Relaxed crystal structures

FeCoSi2 (P21), relaxed in PBE:
{"group": "P2_1", "cell": {"a": 4.449, "b": 4.448, "c": 4.452, "beta": 90.29}, "sites": [["Fe", "2a", 0.1399, 0.14, 0.8873], ["Co", "2a", 0.6373, 0.3623, 0.6087], ["Si", "2a", 0.8433, 0.8407, 0.5942], ["Si", "2a", 0.3415, 0.6577, 0.9115]]}

MnFeCoGe (F-43m), relaxed in PBE:
{"group": "F-43m", "cell": {"a": 5.706}, "sites": [["Ge", "4a", 0, 0, 0], ["Mn", "4b", 0.5, 0.5, 0.5], ["Fe", "4c", 0.25, 0.25, 0.25], ["Co", "4d", 0.75, 0.75, 0.75]]}

CrFeCoSi (F-43m), relaxed in PBE:
{"group": "F-43m", "cell": {"a": 5.609}, "sites": [["Si", "4a", 0, 0, 0], ["Cr", "4b", 0.5, 0.5, 0.5], ["Fe", "4c", 0.25, 0.25, 0.25], ["Co", "4d", 0.75, 0.75, 0.75]]}
